Relaxed surfaces of CaZrO3 (Pnma)

Miller indices refer to the conventional cell with roughly a = 5.8 Å, b = 8.0 Å, c = 5.6 Å. A slab's termination, or an adsorbate's site, needn't be the most stable one. Unless it was free, the lattice is the bulk crystal's, which may come from another functional.

A (130) slab (20 Ca, 60 O and 20 Zr atoms), relaxed in r2SCAN+rVV10:
100
Lattice="5.5629 0 0 0 19.0333 0 0 0 27.3104" pbc="T T F"
O 3.155 18.48 7.482
O 5.094 4.803 7.777
O 0.786 8.992 7.865
Ca 2.917 4.916 7.989
Zr 2.929 1.11 8.348
O 1.857 2.874 8.254
O 3.608 11.36 8.279
Ca 2.881 16.556 8.549
Zr 5.409 10.532 8.586
O 3.286 6.998 8.884
Ca 5.548 7.013 8.866
O 0.695 16.715 8.904
O 4.684 1.724 9.007
Zr 0.117 3.603 9.23
Ca 2.626 9.159 9.288
O 4.14 14.451 9.277
O 1.102 11.723 9.471
Zr 2.891 12.872 9.559
O 1.209 5.279 9.855
Ca 0.046 18.718 9.934
O 2.223 0.477 10.087
O 4.792 9.407 10.081
O 3.925 4.437 10.276
O 1.563 14.236 10.448
Zr 5.56 15.604 10.361
O 3.948 17.041 10.53
Zr 2.824 6.203 10.764
O 1.664 7.953 10.96
Ca 2.911 2.546 11.244
O 3.516 12.086 11.207
O 0.646 2.941 11.275
Ca 0.194 12.502 11.565
O 1.151 17.086 11.602
O 4.512 7.003 11.674
O 4.535 0.504 11.84
Zr 2.846 18.275 11.8
Zr 0.028 8.773 11.926
Ca 5.556 5.01 12.303
O 1.058 10.532 12.329
O 5.004 14.648 12.278
Ca 2.714 15.047 12.496
O 2.215 5.57 12.652
O 1.779 0.659 12.913
Zr 0.084 1.864 12.962
O 3.969 9.596 12.977
Zr 2.811 11.27 13.098
O 3.999 3.155 13.157
O 1.707 13.114 13.354
O 3.445 17.232 13.453
Ca 0.135 17.715 13.615
Ca 2.917 7.676 13.696
O 0.664 8.158 13.857
O 4.488 12.276 13.956
O 1.218 3.202 14.153
Zr 0.029 14.12 14.213
Zr 2.865 4.493 14.349
O 1.187 15.795 14.334
O 4.56 5.698 14.397
O 4.996 0.787 14.659
Ca 5.496 10.343 14.815
Ca 2.775 1.347 15.007
O 2.222 10.742 15.032
O 3.84 14.858 14.982
Zr 2.809 16.618 15.384
O 1.753 5.853 15.471
Zr 0.064 7.115 15.51
O 1.731 18.387 15.637
O 3.932 8.304 15.708
Ca 2.976 12.889 15.745
O 3.428 3.416 16.036
Ca 0.13 3.811 16.066
O 0.735 13.304 16.104
O 4.445 17.437 16.351
Zr 0.043 0.154 16.547
O 1.167 8.35 16.78
Zr 2.779 9.786 16.949
O 4.344 11.154 16.862
O 1.144 1.92 17.034
O 5.005 5.88 17.224
O 2.011 15.984 17.23
Ca 2.828 6.672 17.377
O 3.99 1.078 17.456
Zr 0.109 12.518 17.751
O 3.883 13.667 17.84
O 1.359 10.939 18.034
Ca 5.407 16.231 18.023
Zr 2.899 2.754 18.081
O 1.902 4.633 18.304
O 3.477 8.675 18.406
O 0.504 18.392 18.426
Ca 2.766 18.378 18.445
Zr 2.627 14.859 18.725
Ca 0.099 8.834 18.761
Zr 0.147 5.247 18.962
O 0.827 14.03 19.032
O 4.639 3.483 19.057
Ca 0.136 1.441 19.322
O 3.567 16.398 19.446
O 2.312 1.554 19.533
O 0.373 6.91 19.828

A (140) slab (24 Ca, 72 O and 24 Zr atoms), relaxed in r2SCAN+rVV10:
120
Lattice="5.5629 0 0 0 24.3798 0 0 0 25.6632" pbc="T T F"
O 2.037 12.125 7.406
O 3.383 24.231 7.41
O 1.216 2.953 7.451
O 4.755 14.513 7.573
O 3.261 7.858 7.743
O 2.228 19.998 7.707
Ca 0.116 19.396 7.837
Zr 2.654 1.562 7.856
Ca 5.448 7.97 8.003
Zr 2.953 13.729 7.999
O 4.182 17.648 8.318
Ca 2.736 22.232 8.349
O 4.215 2.497 8.587
O 0.935 5.967 8.631
Ca 2.83 10.232 8.648
O 5.105 10.169 8.593
Zr 0.066 4.092 8.656
Ca 0.166 12.362 8.739
Zr 5.452 16.112 8.723
O 0.589 22.705 8.724
O 1.711 15.036 8.763
Ca 5.277 0.356 9.293
Zr 2.736 6.829 9.328
O 1.162 17.725 9.307
Zr 2.836 19.021 9.334
O 3.917 5.113 9.377
O 4.482 20.282 9.459
O 1.965 1.094 9.65
O 3.603 12.759 9.565
O 1.633 8.58 9.819
O 4.44 7.861 10.282
O 3.819 23.056 10.316
O 1.622 20.446 10.423
Zr 0.016 21.804 10.399
O 0.66 3.72 10.488
O 1.195 11.374 10.498
O 4.844 15.531 10.451
Ca 2.931 3.277 10.557
Zr 0.018 9.636 10.56
Ca 2.603 15.983 10.759
Ca 5.451 5.986 11.239
O 4.407 1.401 11.307
O 3.894 10.532 11.347
O 3.345 18.149 11.271
Zr 2.732 0.075 11.417
O 2.192 6.364 11.473
Zr 2.773 12.298 11.489
Ca 0.074 18.678 11.465
O 1.085 23.224 11.531
O 1.746 14.101 11.718
Ca 2.849 8.629 12.155
O 4.023 4.153 12.342
O 4.919 20.902 12.265
Ca 2.672 21.345 12.298
Zr 0.003 2.76 12.405
O 4.411 13.226 12.423
Zr 5.549 14.91 12.405
O 1.693 1.558 12.465
O 0.634 9.191 12.519
O 1.087 16.777 12.457
O 3.416 23.552 13.144
O 4.474 6.805 13.199
O 3.869 15.966 13.207
O 1.629 19.517 13.241
O 1.242 4.21 13.321
Zr 2.785 5.603 13.258
Zr 2.768 17.832 13.258
Ca 5.454 11.398 13.365
O 2.137 11.841 13.398
Ca 0.068 24.114 13.508
O 4.527 18.642 13.945
O 3.867 9.519 14.132
O 4.973 1.999 14.19
Zr 5.513 8.288 14.246
Ca 2.856 14.065 14.198
Zr 5.554 20.444 14.174
O 1.112 22.211 14.316
Ca 2.669 2.377 14.424
O 1.625 6.962 14.356
O 0.563 14.594 14.392
Ca 5.384 16.76 14.904
Ca 0.15 5.086 15.107
Zr 2.8 23.107 15.103
O 3.442 4.643 15.175
O 4.404 12.297 15.24
O 2.062 17.212 15.212
O 3.976 21.369 15.165
O 1.037 9.687 15.347
Zr 2.798 10.939 15.264
O 1.658 0.502 15.382
O 4.415 24.163 15.844
O 4.747 7.269 16.013
O 0.822 19.984 16.098
O 1.7 12.461 16.204
Zr 5.518 1.534 16.335
O 1.136 3.25 16.286
Zr 0.054 13.721 16.329
Ca 2.496 8.007 16.37
O 3.944 15.018 16.356
O 3.371 10.038 16.939
Zr 2.671 16.631 16.94
O 4.492 17.707 16.901
Ca 2.948 20.381 16.924
O 3.716 2.396 17.032
Zr 2.847 4.271 17.007
Ca 0.049 22.511 17.015
O 1.434 5.866 17.076
O 2.323 22.574 17.07
Ca 5.518 10.51 17.314
O 1.401 15.095 17.345
Ca 2.666 0.394 17.66
Zr 0.172 19.013 17.665
Zr 5.435 6.801 17.807
Ca 2.897 13.347 17.826
O 0.48 0.505 17.921
O 5.01 12.744 17.956
O 1.973 18.23 18.09
O 3.997 5.41 18.212
O 0.601 8.512 18.253
O 4.818 20.618 18.257

A (212) slab (24 Ca, 72 O and 24 Zr atoms), relaxed in r2SCAN+rVV10 with the first 48 atoms held:
120
Lattice="8.0065 0 0 3.8651 16.4739 0 0 0 27.8227" pbc="T T F"
O 2.143 7.126 11.804
Ca 2.479 0.443 11.924
Ca 6.375 0.416 12.032
O 7.55 8.652 12.034
O 6.14 11.203 11.97
O 4.625 1.974 12.138
Zr 4.141 10.655 12.26
Zr 8.145 10.655 12.26
O 7.799 2.862 12.383
Ca 6.049 4.42 12.489
O 8.739 12.658 12.487
Ca 1.939 4.393 12.596
O 10.149 10.107 12.551
O 6.14 14.184 12.717
O 0.522 0.141 13.13
O 7.799 5.844 13.13
Zr 4.141 14.531 13.231
Zr 8.145 14.531 13.231
O 4.625 6.743 13.332
O 3.895 12.446 13.331
O 10.149 14.877 13.745
O 2.275 2.48 13.911
Ca 2.479 8.194 13.865
Ca 6.375 8.167 13.972
O 7.55 16.404 13.974
O 4.625 9.725 14.078
Zr 4.28 1.932 14.201
Zr 8.283 1.932 14.201
O 7.799 10.613 14.324
O 4.874 3.935 14.427
Ca 6.049 12.171 14.429
O 6.284 1.385 14.491
Ca 9.945 12.144 14.537
O 2.275 5.462 14.657
O 8.529 7.892 15.071
O 7.799 13.595 15.07
Zr 4.28 5.808 15.171
Zr 8.283 5.808 15.171
O 8.037 3.723 15.271
O 4.625 14.494 15.272
O 6.284 6.154 15.685
Ca 10.485 15.945 15.805
O 3.685 7.681 15.915
O 10.281 10.231 15.851
Ca 6.375 15.918 15.913
O 0.76 1.002 16.019
Zr 4.28 9.683 16.141
Zr 8.283 9.683 16.141
O 0.192 0.218 7.626
Ca 6.527 1.651 8.094
Ca 2.058 1.443 8.228
O 8.44 3.085 8.314
O 3.708 3.852 8.501
Ca 2.062 5.347 8.814
O 4.37 1.059 8.944
Ca 5.432 5.322 8.901
O 9.995 14.915 8.955
O 3.731 6.768 9.247
Zr 3.868 15.677 9.328
O 8.403 7.701 9.481
Zr 8.059 15.371 9.489
O 7.591 13.506 9.554
O 5.963 15.85 9.587
O 6.126 3.379 9.931
O 7.448 0.93 10.134
Ca 6.616 9.241 10.052
Zr 4.119 2.828 10.226
Ca 2.206 9.151 10.153
Zr 8.156 2.987 10.311
O 8.506 10.627 10.258
Ca 9.799 12.779 10.342
O 3.692 11.498 10.442
O 2.122 2.255 10.522
O 8.795 4.897 10.597
Ca 5.697 13.063 10.715
O 6.139 6.318 10.8
O 4.48 8.848 11.134
O 3.779 14.528 11.114
O 3.884 4.651 11.264
Zr 4.144 6.829 11.268
Zr 8.14 6.801 11.261
O 8.391 15.62 11.432
O 3.911 1.941 16.27
O 4.858 11.636 16.321
Ca 2.083 3.434 16.448
O 6.284 9.074 16.452
Ca 6.223 3.406 16.624
O 10.25 13.19 16.792
O 3.885 4.848 17.03
Zr 8.229 13.573 16.994
O 8.482 15.628 17.04
O 8.063 11.5 17.131
O 8.792 5.703 17.2
Zr 4.308 13.499 17.353
O 6.382 1.297 17.614
O 6.376 13.676 17.734
Ca 2.441 7.188 17.809
Ca 6.516 7.178 17.838
O 3.812 15.452 17.84
Zr 0.427 0.924 17.988
Zr 4.354 1.055 17.988
O 8.777 8.784 17.981
O 2.409 0.531 18.204
O 3.784 9.443 18.196
O 8.622 3.004 18.26
Ca 10.187 11.206 18.345
O 6.334 4.812 18.56
Ca 6.289 11.345 18.662
O 4.111 12.308 18.888
Zr 4.289 4.696 18.962
Zr 8.416 4.954 19.014
O 4.317 2.729 19.129
O 4.493 6.891 19.119
O 2.375 5.141 19.469
O 7.965 6.825 19.684
O 8.402 10.871 19.788
Zr 4.266 8.661 19.902
Zr 8.399 8.949 19.962
O 6.198 9.209 19.984
O 2.362 8.728 20.566
